Relaxed surfaces of CdZn2Se3 (Cmc21)

Miller indices refer to the conventional cell with roughly a = 12.3 Å, b = 7.1 Å, c = 6.7 Å. A slab's termination, or an adsorbate's site, needn't be the most stable one. Unless it was free, the lattice is the bulk crystal's, which may come from another functional.

A (100) slab (4 Cd, 12 Se and 8 Zn atoms), relaxed in r2SCAN+rVV10:
24
Lattice="6.6903 0 0 0 7.0899 0 0 0 24.8598" pbc="T T F"
Se 5.784 2.338 7.033
Se 2.439 4.752 7.033
Zn 3.582 2.811 7.753
Zn 0.237 4.279 7.753
Cd 6.604 1.234 9.263
Cd 3.259 5.856 9.263
Se 2.579 1.333 9.377
Se 5.925 5.756 9.377
Zn 3.289 2.39 11.48
Se 5.746 2.416 11.495
Se 2.401 4.674 11.495
Zn 6.634 4.7 11.48
Se 2.401 1.129 13.364
Zn 6.634 1.155 13.379
Zn 3.289 5.935 13.379
Se 5.746 5.961 13.364
Se 5.925 2.211 15.482
Se 2.579 4.878 15.482
Cd 3.259 2.311 15.597
Cd 6.604 4.779 15.597
Zn 0.237 0.734 17.107
Zn 3.582 6.356 17.107
Se 2.439 1.207 17.827
Se 5.784 5.883 17.827

A (110) slab (4 Cd, 12 Se and 8 Zn atoms), relaxed in r2SCAN+rVV10 with the first 8 atoms held:
24
Lattice="6.6903 0 0 0 7.0857 0 0 0 24.8579" pbc="T T F"
Se 2.447 3.979 11.405
Zn 0 4.082 11.409
Cd 3.338 6.464 11.445
Se 5.979 6.416 11.529
Se 5.792 2.867 13.329
Zn 3.345 2.922 13.417
Zn 0 0.6 13.491
Se 2.447 0.655 13.579
Se 5.843 6.508 7.052
Se 2.492 4.1 7.284
Zn 0.238 4.566 7.843
Zn 3.632 6.112 7.786
Se 2.629 0.66 9.245
Cd 6.656 0.576 9.264
Zn 3.31 3.034 9.298
Se 5.788 3.084 9.363
Se 2.632 4.194 15.372
Cd 6.662 4.113 15.527
Se 5.782 6.63 15.508
Zn 3.295 6.557 15.57
Zn 0.289 0.952 17.063
Cd 3.653 2.525 17.119
Se 2.479 0.312 17.687
Se 6.074 2.996 17.831

A (010) slab (6 Cd, 18 Se and 12 Zn atoms), relaxed in r2SCAN+rVV10:
36
Lattice="6.6903 0 0 0 12.2705 0 0 0 22.7934" pbc="T T F"
Se 5.831 2.18 6.985
Se 5.831 10.09 6.985
Se 6.071 6.135 7.157
Zn 3.677 2.061 7.845
Zn 3.677 10.21 7.845
Cd 3.652 6.135 7.895
Se 2.549 0 8.348
Cd 6.534 0 8.262
Zn 6.543 4.064 8.333
Zn 6.543 8.206 8.333
Se 2.372 3.956 8.543
Se 2.372 8.315 8.543
Se 5.712 3.963 10.673
Se 5.712 8.307 10.673
Cd 3.253 0 10.933
Se 5.906 0 10.877
Zn 3.256 4.053 10.85
Zn 3.256 8.218 10.85
Zn 6.601 2.082 11.943
Se 2.561 6.135 11.917
Cd 6.598 6.135 11.861
Zn 6.601 10.188 11.943
Se 2.367 2.172 12.12
Se 2.367 10.099 12.12
Se 5.717 2.18 14.25
Se 5.717 10.091 14.25
Se 5.894 6.135 14.445
Zn 3.197 2.071 14.46
Cd 3.189 6.135 14.532
Zn 3.197 10.2 14.46
Cd 0.307 0 14.899
Zn 0.332 4.075 14.948
Zn 0.332 8.196 14.948
Se 2.726 0 15.636
Se 2.486 3.955 15.808
Se 2.486 8.315 15.808

A (310) slab (6 Cd, 18 Se and 12 Zn atoms), relaxed in r2SCAN+rVV10:
36
Lattice="6.6903 0 0 0 12.2777 0 0 0 22.7963" pbc="T T F"
Se 2.49 2.938 6.986
Se 2.735 7.282 6.963
Se 2.484 11.247 7.19
Zn 0.333 2.974 7.846
Cd 0.361 7.21 7.829
Zn 0.276 11.286 7.921
Zn 3.183 1.017 8.287
Se 5.719 1.017 8.334
Cd 3.207 5.08 8.319
Zn 3.201 9.228 8.328
Se 5.897 4.979 8.553
Se 5.717 9.331 8.552
Se 2.54 1.138 10.679
Se 2.366 9.063 10.667
Cd 6.579 1.055 10.876
Se 2.381 5.111 10.88
Zn 6.612 5.107 10.913
Zn 6.6 9.162 10.857
Zn 3.255 3.097 11.939
Se 5.727 7.148 11.916
Zn 3.267 7.152 11.883
Cd 3.234 11.203 11.92
Se 5.711 3.195 12.129
Se 5.885 11.12 12.118
Se 2.372 2.927 14.244
Se 2.552 7.28 14.243
Zn 6.546 3.03 14.468
Cd 6.553 7.179 14.477
Se 2.374 11.241 14.462
Zn 6.529 11.242 14.51
Zn 3.621 0.973 14.875
Cd 3.706 5.048 14.967
Zn 3.678 9.285 14.951
Se 5.829 1.011 15.606
Se 6.08 4.977 15.834
Se 5.835 9.321 15.81
